Relaxed point defects in Ca2PbO4 (Pbam)

Each is one defect in a periodic cell, named by the atoms that it adds and removes. Nearby atoms may have rearranged, and its site needn't be the most stable one. Unless it was free, the lattice is the bulk crystal's, which may come from another functional.

One O vacancy (Ca24O47Pb12, charge +2), loosely relaxed in r2SCAN:
83
Lattice="5.8328 -9.7811 0 5.8328 9.7811 0 5.8328 0 10.1607" pbc="T T T"
Ca 6.238 -6.551 -0.001
O 7.382 -4.402 -0.001
O 7.226 0.447 -0.001
Ca 9.165 1.769 -0.001
Ca 6.326 3.15 -0.001
O 4.319 4.392 0
O 7.924 -6.896 1.641
O 6.691 7.909 1.629
Pb 8.757 -4.893 1.7
O 3.754 -2.944 1.705
O 9.591 -2.914 1.689
O 6.622 -1.963 1.675
Pb 5.812 0.004 1.676
O 10.885 1.929 1.65
O 5.065 1.997 1.703
O 7.961 2.921 1.689
Pb 8.769 4.878 1.71
Pb 11.521 -0.056 1.832
Ca 6.267 -6.684 3.388
O 10.139 -5.366 3.377
O 7.356 -4.433 3.365
Ca 5.408 -3.139 3.385
Ca 11.237 -3.149 3.41
Ca 8.294 -1.804 3.383
O 10.208 -0.473 3.443
O 4.414 -0.448 3.364
O 7.233 0.461 3.362
O 13.021 0.472 3.368
Ca 3.342 1.775 3.371
Ca 9.15 1.793 3.415
Ca 6.256 3.123 3.387
O 10.154 4.392 3.389
O 7.351 5.366 3.375
Ca 8.338 8.011 3.395
Pb 5.839 0.007 5.016
O 7.931 -6.858 5.068
Pb 8.746 -4.896 5.081
O 9.563 -2.94 5.079
O 6.633 -1.958 5.089
O 12.465 -1.959 5.068
Pb 11.673 0.007 5.144
O 5.018 1.957 5.078
O 10.851 1.956 5.08
O 7.931 2.923 5.09
Pb 8.746 4.885 5.076
O 9.563 6.841 5.079
Ca 9.15 -7.989 6.742
O 4.372 -0.473 6.714
Ca 11.237 6.634 6.747
O 10.154 -5.389 6.768
O 7.35 -4.415 6.783
Ca 11.241 -3.139 6.773
Ca 8.338 -1.77 6.762
Ca 14.125 -1.805 6.774
O 10.248 -0.449 6.794
O 7.189 0.471 6.788
O 13.065 0.461 6.798
Ca 9.174 1.774 6.788
Ca 6.266 3.097 6.769
Ca 12.088 3.123 6.771
O 10.138 4.416 6.782
O 7.357 5.347 6.794
Pb 5.687 -0.057 8.322
Pb 8.769 -4.903 8.448
O 10.885 -7.852 8.508
O 9.586 -2.944 8.452
O 12.455 -1.964 8.483
O 6.69 -1.874 8.528
Pb 11.646 0.004 8.483
O 10.897 1.997 8.455
O 7.924 2.886 8.516
O 13.793 2.921 8.469
Pb 8.758 4.889 8.46
O 9.591 6.867 8.468
O 10.15 -5.35 10.159
Ca 11.275 -3.147 10.159
Ca 8.393 -1.952 10.159
Ca 14.145 -1.788 10.159
O 16.173 -0.467 10.158
O 10.128 -0.358 10.159
Ca 9.347 1.981 10.159
O 13.213 5.401 10.159
Ca 11.241 6.663 10.159

One O vacancy (Ca24O47Pb12, charge +1, atomic moments summing to 0.7 μB), loosely relaxed in r2SCAN:
83
Lattice="5.8328 -9.7811 0 5.8328 9.7811 0 5.8328 0 10.1607" pbc="T T T"
O 4.314 -5.33 -0.001
O 7.365 -4.412 -0.001
O 10.232 -0.486 0
O 4.311 4.377 -0.001
O 7.923 -6.894 1.649
Pb 8.751 -4.899 1.698
O 3.756 -2.943 1.706
O 9.575 -2.929 1.689
O 6.622 -1.965 1.684
Pb 5.805 0.001 1.684
Pb 11.605 -0.012 1.731
O 5.049 1.993 1.703
O 10.847 1.994 1.666
O 7.947 2.923 1.691
Pb 8.766 4.878 1.712
O 6.69 7.833 1.655
Ca 6.262 -6.687 3.386
O 10.143 -5.363 3.378
O 7.35 -4.439 3.368
Ca 5.41 -3.132 3.392
Ca 11.243 -3.13 3.394
Ca 8.316 -1.779 3.377
O 4.424 -0.452 3.382
O 10.262 -0.464 3.377
O 7.229 0.461 3.367
O 13.053 0.474 3.394
Ca 3.343 1.774 3.383
Ca 9.163 1.783 3.4
Ca 6.257 3.118 3.391
O 10.154 4.406 3.397
O 7.35 5.361 3.383
Ca 8.334 8.011 3.391
O 7.935 -6.857 5.073
Pb 8.748 -4.891 5.077
O 9.565 -2.929 5.07
O 6.645 -1.966 5.081
O 12.478 -1.967 5.077
Pb 5.845 0.004 5.053
Pb 11.678 0.004 5.106
O 5.017 1.96 5.078
O 10.85 1.959 5.079
O 7.935 2.925 5.085
Pb 8.748 4.891 5.078
O 9.565 6.852 5.088
Ca 9.164 -7.999 6.757
O 10.153 -5.375 6.76
O 7.351 -4.422 6.774
Ca 11.243 -3.132 6.765
Ca 8.334 -1.77 6.766
Ca 14.149 -1.778 6.78
O 4.432 -0.464 6.784
O 10.256 -0.452 6.775
O 7.222 0.474 6.762
O 13.063 0.462 6.791
Ca 9.175 1.774 6.775
Ca 6.26 3.094 6.772
Ca 12.089 3.118 6.767
O 10.141 4.417 6.78
O 7.351 5.341 6.789
Ca 11.243 6.653 6.764
Pb 8.765 -4.905 8.447
Pb 5.778 -0.013 8.429
O 10.847 -7.787 8.491
O 9.589 -2.944 8.452
O 6.691 -1.952 8.502
O 12.456 -1.966 8.474
Pb 11.639 -0.001 8.472
O 10.882 1.992 8.455
O 7.923 2.888 8.508
O 13.778 2.922 8.466
Pb 8.751 4.882 8.462
O 9.574 6.852 8.469
Ca 12.053 -6.57 10.159
Ca 11.265 -3.14 10.159
Ca 8.366 -1.947 10.158
Ca 14.13 -1.798 10.159
O 10.135 -0.375 10.159
O 13.029 0.456 10.158
Ca 14.994 1.755 10.16
Ca 9.312 1.947 10.159
Ca 12.149 3.14 10.159
O 13.209 5.384 10.159
Ca 11.234 6.666 10.158

One Ca vacancy (Ca23O48Pb12, charge -2), relaxed in r2SCAN:
83
Lattice="5.8328 -9.7811 0 5.8328 9.7811 0 5.8328 0 10.1607" pbc="T T T"
O 1.446 0.324 0
Pb 8.743 -4.889 1.676
O 3.737 -2.919 1.691
O 9.583 -2.92 1.711
O 6.629 -1.96 1.685
Pb 5.827 0.011 1.673
Pb 11.678 -0.005 1.682
O 5.02 1.969 1.714
O 7.921 2.933 1.725
Pb 8.725 4.901 1.692
O 6.652 7.8 1.704
O 8.034 -6.851 1.8
O 10.782 1.867 1.83
Ca 6.242 -6.648 3.246
O 10.176 -5.308 3.406
O 7.351 -4.381 3.382
Ca 5.397 -3.099 3.384
Ca 11.23 -3.09 3.394
Ca 8.314 -1.802 3.379
O 4.439 -0.48 3.387
O 10.281 -0.542 3.42
O 7.232 0.434 3.397
O 13.092 0.432 3.391
Ca 9.142 1.738 3.405
Ca 3.349 1.758 3.398
Ca 6.244 3.139 3.415
O 10.144 4.456 3.388
O 7.345 5.373 3.397
Ca 8.322 8.001 3.385
O 7.917 -6.849 5.06
Pb 8.748 -4.893 5.067
O 9.549 -2.919 5.091
O 6.648 -1.972 5.072
O 12.481 -1.972 5.087
Pb 5.832 -0.001 5.087
Pb 11.665 -0.001 5.07
O 5.02 1.966 5.092
O 10.852 1.966 5.065
O 7.917 2.932 5.097
Pb 8.748 4.888 5.091
O 9.55 6.861 5.066
O 4.447 -0.54 6.739
Ca 12.076 3.137 6.743
Ca 9.142 -8.043 6.753
O 10.144 -5.325 6.769
O 7.345 -4.408 6.76
Ca 11.229 -3.1 6.772
Ca 8.321 -1.78 6.772
Ca 14.146 -1.802 6.777
O 10.27 -0.479 6.771
O 7.257 0.431 6.766
O 13.064 0.435 6.76
Ca 9.18 1.758 6.759
O 10.175 4.471 6.751
O 7.35 5.399 6.777
Ca 11.229 6.69 6.763
Ca 6.241 3.133 6.912
O 10.782 -7.915 8.328
O 10.851 1.966 8.444
O 8.033 2.93 8.357
O 13.754 2.933 8.432
O 9.582 6.86 8.446
Pb 8.726 -4.881 8.465
O 9.57 -2.919 8.466
O 6.651 -1.983 8.453
O 12.462 -1.962 8.471
Pb 5.846 -0.007 8.477
Pb 11.661 0.008 8.484
Pb 8.743 4.892 8.482
O 10.045 -5.363 10.159
O 13.347 -4.182 10.159
Ca 11.272 -3.231 10.159
Ca 8.347 -1.788 10.158
Ca 14.156 -1.777 10.158
O 16.124 -0.483 10.159
O 10.256 -0.442 10.158
O 13.078 0.505 10.159
Ca 8.996 1.865 10.159
Ca 15.243 1.984 10.159
Ca 12.1 3.048 10.159
O 10.17 4.411 10.159
O 13.141 5.358 10.158
Ca 11.234 6.669 10.158

One Ca vacancy (Ca23O48Pb12, charge -1, atomic moments summing to 0.9 μB), loosely relaxed in r2SCAN:
83
Lattice="5.8328 -9.7811 0 5.8328 9.7811 0 5.8328 0 10.1607" pbc="T T T"
Pb 8.743 -4.89 1.673
O 3.741 -2.935 1.686
O 9.581 -2.921 1.705
O 6.631 -1.956 1.685
Pb 5.826 0.012 1.67
Pb 11.687 -0.008 1.68
O 5.018 1.968 1.711
O 7.924 2.932 1.723
Pb 8.722 4.895 1.708
O 6.654 7.796 1.701
O 8.029 -6.847 1.796
O 10.777 1.867 1.826
Ca 6.246 -6.646 3.257
O 10.171 -5.31 3.399
O 7.356 -4.376 3.381
Ca 5.398 -3.098 3.387
Ca 11.231 -3.093 3.392
Ca 8.312 -1.798 3.377
O 4.442 -0.484 3.385
O 10.283 -0.531 3.405
O 7.228 0.439 3.395
O 13.086 0.434 3.382
Ca 9.138 1.749 3.412
Ca 3.348 1.758 3.395
Ca 6.24 3.137 3.414
O 10.142 4.452 3.393
O 7.345 5.376 3.398
Ca 8.324 8.001 3.385
O 7.915 -6.845 5.057
Pb 8.747 -4.892 5.063
O 9.551 -2.917 5.086
O 6.647 -1.966 5.076
O 12.48 -1.966 5.082
Pb 5.834 0.004 5.085
Pb 11.668 0.003 5.073
O 5.019 1.964 5.091
O 10.852 1.963 5.065
O 7.914 2.936 5.1
Pb 8.747 4.889 5.093
O 9.551 6.864 5.072
Ca 9.138 -8.032 6.745
Ca 12.072 3.135 6.743
O 10.14 -5.328 6.764
O 7.345 -4.406 6.76
Ca 11.23 -3.098 6.77
Ca 8.323 -1.78 6.772
Ca 14.143 -1.798 6.781
O 4.45 -0.531 6.754
O 10.273 -0.484 6.773
O 7.252 0.435 6.775
O 13.061 0.441 6.761
Ca 9.18 1.758 6.761
O 10.17 4.47 6.758
O 7.356 5.404 6.777
Ca 11.231 6.687 6.766
Ca 6.244 3.135 6.9
O 10.777 -7.914 8.331
Pb 8.723 -4.885 8.45
O 10.851 1.966 8.447
O 8.028 2.934 8.359
O 13.756 2.933 8.433
O 9.574 -2.934 8.472
O 6.653 -1.985 8.457
O 12.463 -1.958 8.473
Pb 5.853 -0.008 8.478
Pb 11.659 0.01 8.486
Pb 8.743 4.891 8.484
O 9.581 6.861 8.453
O 10.05 -5.385 10.159
O 13.344 -4.184 10.158
Ca 11.278 -3.22 10.159
Ca 8.352 -1.795 10.159
Ca 14.158 -1.771 10.159
O 16.129 -0.475 10.16
O 10.257 -0.444 10.158
O 7.277 0.323 10.159
O 13.079 0.512 10.159
Ca 9.002 1.865 10.158
Ca 15.212 1.948 10.159
Ca 12.099 3.048 10.159
O 10.172 4.413 10.159
O 13.163 5.353 10.158
Ca 11.239 6.66 10.159

One Pb vacancy (Ca24O48Pb11, charge -4), loosely relaxed in r2SCAN:
83
Lattice="5.8328 -9.7811 0 5.8328 9.7811 0 5.8328 0 10.1607" pbc="T T T"
O 7.338 -4.439 0.009
O 4.468 -0.493 0.016
O 7.197 0.49 0.015
O 4.329 4.437 0.009
Ca 6.226 -6.77 0.059
Ca 2.407 -1.694 0.054
Ca 9.258 1.69 0.053
Ca 5.442 6.768 0.061
O 7.967 -6.866 1.691
Pb 8.75 -4.891 1.691
O 3.768 -2.941 1.691
O 9.532 -2.917 1.692
O 6.647 -1.973 1.691
Pb 5.833 -0.001 1.69
O 5.019 1.972 1.691
O 10.76 2.189 1.69
O 7.899 2.937 1.691
Pb 8.75 4.89 1.69
O 6.738 7.592 1.691
Ca 6.226 -6.774 3.322
Ca 11.273 -3.01 3.321
Ca 9.258 1.688 3.329
Ca 8.242 8.089 3.328
O 10.16 -5.345 3.372
O 7.339 -4.439 3.374
Ca 5.385 -3.106 3.391
Ca 8.317 -1.781 3.408
O 4.469 -0.491 3.366
O 7.197 0.489 3.365
Ca 3.349 1.778 3.408
Ca 6.282 3.103 3.391
O 10.162 4.495 3.421
O 7.337 5.283 3.422
O 10.039 -0.461 3.735
O 13.292 0.458 3.734
Pb 11.664 -0.001 4.991
O 7.963 -6.834 5.104
Pb 8.75 -4.892 5.071
O 9.536 -2.95 5.104
O 6.644 -1.986 5.082
O 12.466 -2.018 5.112
Pb 5.833 -0.001 5.082
O 5.022 1.983 5.081
O 10.866 2.016 5.112
O 7.954 2.905 5.091
Pb 8.75 4.89 5.078
O 9.546 6.874 5.091
O 4.45 -0.461 6.722
O 7.216 0.459 6.721
Ca 9.172 -8.049 6.792
O 10.165 -5.337 6.772
O 7.333 -4.448 6.771
Ca 11.238 -3.114 6.756
Ca 8.326 -1.734 6.792
Ca 14.16 -1.736 6.752
O 10.282 -0.461 6.822
O 13.049 0.458 6.82
Ca 9.172 1.732 6.751
Ca 6.261 3.111 6.785
Ca 12.093 3.111 6.757
O 10.165 4.444 6.772
O 7.333 5.333 6.772
Ca 11.238 6.667 6.785
O 10.868 -7.766 8.431
O 6.631 -2.02 8.431
O 7.964 2.948 8.439
O 9.537 6.831 8.439
Pb 8.749 -4.893 8.466
O 9.545 -2.908 8.451
O 12.478 -1.985 8.461
Pb 11.665 -0.002 8.461
O 10.854 1.983 8.461
O 13.786 2.904 8.451
Pb 8.749 4.89 8.472
Pb 5.835 -0.003 8.553
O 15.871 -0.458 9.807
O 7.463 0.454 9.806
O 10.163 -5.285 10.121
Ca 14.151 -1.781 10.135
Ca 9.181 1.778 10.135
O 13.17 5.282 10.12
Ca 11.216 -3.104 10.151
Ca 12.116 3.102 10.151

One interstitial O atom (Ca24O49Pb12, charge -2), loosely relaxed in r2SCAN:
85
Lattice="5.8328 -9.7811 0 5.8328 9.7811 0 5.8328 0 10.1607" pbc="T T T"
Ca 8.342 -1.748 0.001
O 10.271 -0.451 0.021
O 7.265 0.474 0.018
Ca 9.198 1.771 0.012
Ca 6.228 3.121 0.004
O 4.322 4.483 0.006
O 7.321 5.331 0.009
Ca 5.408 6.707 0.007
Ca 2.51 -1.634 0.083
Ca 3.277 1.617 0.096
O 7.907 -6.821 1.695
Pb 8.732 -4.877 1.694
O 3.739 -2.935 1.693
O 9.527 -2.917 1.693
O 6.658 -1.966 1.693
O 2.621 0.031 1.688
Pb 5.82 -0.014 1.691
Pb 11.97 0.103 1.695
O 5.044 1.963 1.693
O 10.907 1.967 1.696
O 7.946 2.925 1.694
Pb 8.737 4.9 1.694
O 6.578 7.78 1.692
Ca 3.279 1.618 3.29
Ca 8.339 8.155 3.306
Ca 6.254 -6.68 3.43
O 10.156 -5.295 3.382
O 7.33 -4.412 3.396
Ca 5.399 -3.082 3.398
Ca 11.242 -3.073 3.38
Ca 8.342 -1.749 3.385
O 10.271 -0.452 3.365
O 7.266 0.472 3.367
Ca 9.199 1.77 3.373
Ca 6.229 3.122 3.383
O 10.14 4.423 3.391
O 7.321 5.329 3.375
O 4.574 -0.556 3.469
O 12.903 0.652 3.697
O 4.997 1.966 5.047
O 7.918 -6.808 5.096
Pb 8.742 -4.867 5.073
O 9.552 -2.9 5.095
O 6.674 -1.974 5.105
O 12.449 -1.96 5.084
Pb 5.885 0.018 5.079
Pb 11.527 -0.013 5.125
O 7.903 2.935 5.083
Pb 8.729 4.897 5.066
O 9.55 6.855 5.067
O 10.752 2.008 5.157
Ca 9.126 -7.993 6.721
Ca 14.126 -1.783 6.729
O 4.384 -0.466 6.72
O 10.144 -5.318 6.766
O 7.335 -4.406 6.786
Ca 11.229 -3.108 6.779
Ca 8.294 -1.785 6.817
O 10.214 -0.465 6.826
O 7.203 0.474 6.753
O 13.037 0.473 6.796
Ca 9.13 1.788 6.824
Ca 6.221 3.127 6.762
Ca 12.053 3.127 6.785
O 10.144 4.464 6.778
O 7.337 5.374 6.762
Ca 11.228 6.676 6.77
O 10.745 -7.77 8.385
O 12.507 -1.974 8.443
Pb 5.692 -0.006 8.423
O 7.921 2.975 8.448
Pb 8.73 -4.883 8.478
O 9.55 -2.926 8.483
O 6.62 -1.951 8.469
Pb 11.716 0.02 8.466
O 10.828 1.967 8.499
O 13.734 2.937 8.463
Pb 8.745 4.916 8.475
O 9.554 6.884 8.453
O 7.049 0.682 9.857
Ca 12.088 -6.684 10.117
Ca 11.234 -3.083 10.149
O 10.408 -0.56 10.075
O 10.138 -5.362 10.156
O 13.164 -4.413 10.15

One interstitial O atom (Ca24O49Pb12, charge -1, atomic moments summing to 0.8 μB), loosely relaxed in r2SCAN:
85
Lattice="5.8328 -9.7811 0 5.8328 9.7811 0 5.8328 0 10.1607" pbc="T T T"
O 10.223 -0.451 0.002
O 7.265 0.474 0.002
O 4.315 4.464 0.007
O 7.323 5.343 0.004
Ca 5.411 6.683 0.001
Ca 2.509 -1.647 0.064
Ca 3.315 1.683 0.065
O 7.913 -6.829 1.696
Pb 8.732 -4.876 1.692
O 3.722 -2.923 1.691
O 9.546 -2.914 1.693
O 6.65 -1.964 1.694
O 2.899 0.015 1.691
Pb 5.84 -0.002 1.685
Pb 11.628 0.03 1.701
O 5.054 1.973 1.688
O 10.816 1.992 1.694
O 7.924 2.942 1.694
Pb 8.736 4.905 1.694
O 6.582 7.837 1.698
Ca 3.293 1.675 3.322
Ca 8.321 8.129 3.321
Ca 6.242 -6.681 3.405
O 10.146 -5.315 3.381
O 7.335 -4.403 3.393
Ca 5.385 -3.082 3.394
Ca 11.238 -3.104 3.388
Ca 8.308 -1.777 3.39
O 10.204 -0.449 3.385
O 7.245 0.477 3.384
Ca 9.15 1.8 3.395
Ca 6.226 3.125 3.386
O 10.134 4.433 3.393
O 7.322 5.343 3.38
O 4.545 -0.54 3.454
O 12.874 0.602 3.491
O 7.916 -6.835 5.08
Pb 8.738 -4.883 5.075
O 9.556 -2.915 5.091
O 6.661 -1.962 5.109
O 12.456 -1.939 5.064
Pb 5.876 0.021 5.093
Pb 11.572 0.006 5.102
O 5.004 1.965 5.065
O 10.785 1.995 5.124
O 7.905 2.941 5.09
Pb 8.728 4.906 5.074
O 9.549 6.863 5.073
Ca 9.155 -7.979 6.742
Ca 14.148 -1.774 6.735
O 10.136 -5.344 6.768
O 7.331 -4.41 6.777
Ca 11.234 -3.107 6.773
Ca 8.312 -1.777 6.804
O 4.412 -0.456 6.757
O 10.24 -0.458 6.793
O 7.223 0.482 6.79
O 13.061 0.482 6.754
Ca 9.152 1.799 6.811
Ca 6.236 3.13 6.775
Ca 12.066 3.132 6.774
O 10.135 4.445 6.778
O 7.332 5.362 6.771
Ca 11.23 6.678 6.772
O 10.804 -7.792 8.436
O 12.515 -1.97 8.422
Pb 11.729 0.02 8.445
Pb 8.73 -4.873 8.47
O 9.551 -2.919 8.468
O 6.632 -1.936 8.482
Pb 5.758 0.007 8.453
O 10.845 1.965 8.483
O 7.92 2.947 8.473
O 13.744 2.942 8.456
Pb 8.741 4.904 8.476
O 9.564 6.868 8.457
Ca 11.225 -3.072 10.142
O 10.426 -0.575 10.057
O 7.087 0.576 10.093
Ca 12.082 -6.674 10.152
O 10.132 -5.351 10.154
O 13.166 -4.404 10.154
Ca 14.15 -1.775 10.152
Ca 14.991 1.804 10.156
Ca 12.065 3.13 10.159

One interstitial Ca atom (Ca25O48Pb12, charge +2), loosely relaxed in r2SCAN:
85
Lattice="5.8328 -9.7811 0 5.8328 9.7811 0 5.8328 0 10.1607" pbc="T T T"
Ca 6.269 -6.692 0.006
O 4.34 -5.367 0.005
O 7.368 -4.449 0.017
Ca 5.437 -3.131 0.008
O 1.425 0.487 0.034
O 4.388 -0.446 0.052
O 8.008 -6.926 1.692
Pb 8.754 -4.89 1.697
O 3.734 -2.915 1.694
O 9.6 -2.933 1.692
O 6.683 -1.966 1.692
Pb 5.963 0.024 1.693
Pb 11.525 -0.042 1.696
Ca 2.918 0.223 1.692
O 4.962 1.914 1.693
O 10.842 1.959 1.693
O 7.94 2.921 1.693
Pb 8.793 4.872 1.694
O 6.716 7.875 1.693
O 4.388 -0.446 3.333
Ca 6.269 -6.691 3.38
O 10.151 -5.389 3.408
O 7.364 -4.449 3.37
Ca 5.437 -3.13 3.378
Ca 11.229 -3.136 3.397
Ca 8.336 -1.775 3.393
O 10.259 -0.471 3.416
O 7.244 0.482 3.408
O 13.094 0.489 3.352
Ca 9.194 1.778 3.397
Ca 6.328 3.129 3.391
O 10.173 4.414 3.383
O 7.389 5.387 3.393
Ca 8.283 7.756 3.504
Ca 3.462 2.122 3.581
O 7.924 -6.807 5.138
Pb 8.72 -4.83 5.115
O 9.57 -2.903 5.068
O 6.647 -1.965 5.056
O 12.467 -1.962 5.092
Pb 5.818 -0.015 5.085
Pb 11.701 0.013 5.094
O 5.078 1.972 5.122
O 10.877 1.964 5.068
O 7.957 2.92 5.07
Pb 8.798 4.859 5.1
O 9.601 6.828 5.108
Ca 9.181 1.757 6.734
O 7.358 5.384 6.744
Ca 9.18 -8.026 6.813
O 10.159 -5.35 6.751
O 7.361 -4.397 6.803
Ca 11.254 -3.109 6.768
Ca 8.336 -1.757 6.754
Ca 14.169 -1.757 6.792
O 4.443 -0.46 6.771
O 10.276 -0.46 6.775
O 7.249 0.45 6.762
O 13.081 0.45 6.783
Ca 6.262 3.138 6.767
Ca 12.095 3.138 6.78
O 10.16 4.431 6.795
Ca 11.255 6.672 6.778
Pb 8.799 -4.922 8.449
O 9.602 -2.953 8.439
Pb 5.869 0.013 8.449
O 10.912 1.971 8.425
O 7.925 2.975 8.41
Pb 8.72 4.952 8.427
O 10.877 -7.818 8.479
O 6.634 -1.962 8.455
O 12.481 -1.967 8.491
Pb 11.651 -0.018 8.461
O 13.791 2.92 8.477
O 9.57 6.878 8.479
Ca 8.284 -2.027 10.043
Ca 9.296 2.123 9.966
O 16.093 -0.47 10.131
O 13.075 0.485 10.139
O 10.149 4.393 10.14
Ca 11.23 6.642 10.149
Ca 14.17 -1.774 10.153
Ca 15.027 1.778 10.151
Ca 12.162 3.129 10.156
O 13.223 5.387 10.156

One interstitial Pb atom (Ca24O48Pb13, charge +4), loosely relaxed in r2SCAN:
85
Lattice="5.8328 -9.7811 0 5.8328 9.7811 0 5.8328 0 10.1607" pbc="T T T"
O 1.355 0.378 0.001
O 7.388 5.46 0.02
O 7.713 3.01 1.549
O 9.686 -3.103 1.645
O 5.043 1.929 1.592
O 7.925 -6.918 1.658
Pb 8.641 -4.946 1.725
O 3.794 -2.939 1.679
O 6.695 -2.038 1.656
Pb 5.783 -0.13 1.693
Pb 11.644 -0.06 1.68
O 10.794 1.904 1.673
Pb 8.901 4.857 1.659
Ca 5.872 5.159 1.702
O 6.583 7.7 1.691
O 10.21 -5.418 3.315
O 4.408 -0.483 3.349
O 13.043 0.413 3.347
O 7.176 0.467 3.332
O 10.127 4.323 3.347
O 7.36 5.347 3.332
Ca 6.247 -6.733 3.362
O 7.351 -4.474 3.401
Ca 5.412 -3.184 3.384
Ca 8.269 -1.812 3.383
O 10.26 -0.549 3.408
Ca 3.307 1.714 3.373
Ca 9.193 1.693 3.395
Ca 8.329 7.943 3.367
Ca 6.279 2.838 3.504
Ca 11.136 -2.786 3.594
O 7.938 -6.911 5.046
O 6.639 -1.998 5.037
O 10.846 1.945 5.047
O 9.561 6.79 5.042
Pb 8.77 -4.965 5.085
O 9.519 -2.988 5.122
O 12.503 -1.944 5.149
Pb 5.794 -0.064 5.085
Pb 11.718 0.032 5.101
O 4.967 1.894 5.091
O 7.946 2.876 5.053
Pb 8.719 4.85 5.061
Ca 8.342 -1.766 6.743
O 10.251 -0.444 6.748
O 7.213 0.489 6.725
Ca 9.162 1.758 6.738
Ca 12.08 3.101 6.708
O 10.138 4.347 6.734
Ca 11.259 6.598 6.697
Ca 9.161 -8.046 6.769
O 10.097 -5.449 6.807
O 7.337 -4.511 6.769
Ca 11.262 -3.219 6.799
Ca 14.182 -1.806 6.762
O 4.421 -0.497 6.769
O 13.041 0.472 6.828
Ca 6.246 3.061 6.781
O 7.34 5.26 6.76
Pb 8.711 -4.861 8.45
O 6.681 -1.95 8.361
Pb 11.615 -0.149 8.408
Pb 5.852 0.009 8.404
Pb 8.783 4.807 8.406
O 9.545 6.767 8.403
O 10.825 -7.841 8.471
O 9.586 -2.935 8.453
O 12.509 -2.046 8.476
O 10.852 1.905 8.48
O 7.956 2.868 8.488
O 13.663 2.92 8.564
Ca 11.189 6.946 9.912
Pb 12.081 2.739 10.047
Ca 12.077 -6.714 10.137
O 10.143 -5.415 10.111
O 13.269 -4.465 10.13
Ca 11.257 -3.184 10.13
Ca 14.149 -1.902 10.138
Ca 8.328 -1.844 10.15
O 16.085 -0.563 10.117
O 10.271 -0.521 10.139
O 12.952 0.572 10.132
Ca 9.078 1.643 10.146
Ca 15.057 1.687 10.137
O 10.437 4.302 10.14

One interstitial Pb atom (Ca24O48Pb13, charge +2), loosely relaxed in r2SCAN:
85
Lattice="5.8328 -9.7811 0 5.8328 9.7811 0 5.8328 0 10.1607" pbc="T T T"
O 4.318 -5.365 0.009
O 4.566 -0.624 0.008
O 7.962 -6.834 1.692
Pb 8.712 -4.832 1.693
O 3.707 -2.92 1.692
O 9.598 -2.914 1.693
O 6.75 -1.985 1.692
Pb 3.06 0.006 1.695
Pb 6.111 0.016 1.694
Pb 11.547 -0.022 1.693
O 4.941 1.824 1.694
O 10.846 1.974 1.693
O 7.907 2.913 1.693
Pb 8.781 4.857 1.696
O 6.663 7.85 1.693
Ca 6.248 -6.662 3.392
O 10.134 -5.377 3.397
O 7.349 -4.411 3.395
Ca 5.428 -3.069 3.387
Ca 11.205 -3.142 3.398
Ca 8.354 -1.769 3.416
O 4.566 -0.627 3.378
O 10.263 -0.462 3.405
O 7.296 0.494 3.427
O 13.061 0.533 3.406
Ca 9.209 1.793 3.4
Ca 6.315 3.135 3.408
O 10.155 4.417 3.377
O 7.372 5.378 3.398
Ca 8.231 7.659 3.528
Ca 3.408 2.18 3.551
O 7.903 -6.787 5.141
Pb 8.704 -4.817 5.123
O 9.577 -2.901 5.081
O 6.681 -1.966 5.091
O 12.452 -1.966 5.101
Pb 5.846 -0.012 5.106
Pb 11.68 0.018 5.094
O 5.055 1.96 5.083
O 10.856 1.982 5.085
O 7.943 2.915 5.071
Pb 8.803 4.84 5.105
O 9.597 6.81 5.122
O 10.153 -5.365 6.737
O 7.357 5.371 6.731
Ca 9.175 -8.015 6.794
O 7.352 -4.408 6.816
Ca 11.263 -3.119 6.768
Ca 8.343 -1.749 6.769
Ca 14.176 -1.748 6.778
O 4.441 -0.447 6.776
O 10.273 -0.448 6.768
O 7.246 0.467 6.769
O 13.079 0.468 6.776
Ca 9.176 1.764 6.752
Ca 6.251 3.128 6.759
Ca 12.083 3.13 6.788
O 10.15 4.418 6.809
Ca 11.262 6.665 6.778
Pb 8.802 -4.94 8.435
O 9.598 -2.971 8.426
O 6.618 -1.965 8.447
Pb 11.68 -0.013 8.439
O 7.904 2.994 8.405
Pb 8.707 4.965 8.429
O 10.856 -7.798 8.462
O 12.514 -1.967 8.456
Pb 5.847 0.019 8.451
O 10.887 1.959 8.463
O 13.774 2.915 8.477
O 9.578 6.881 8.467
Ca 8.232 -2.119 10.019
Ca 9.241 2.176 9.996
Ca 14.187 -1.769 10.13
O 16.096 -0.462 10.14
O 7.227 0.535 10.14
O 13.126 0.495 10.12
Ca 15.041 1.792 10.147
Ca 12.146 3.134 10.14
Ca 11.207 6.639 10.149
Ca 12.08 -6.662 10.156
O 13.181 -4.412 10.154
Ca 11.262 -3.07 10.159
O 10.134 4.402 10.153
O 13.209 5.377 10.15
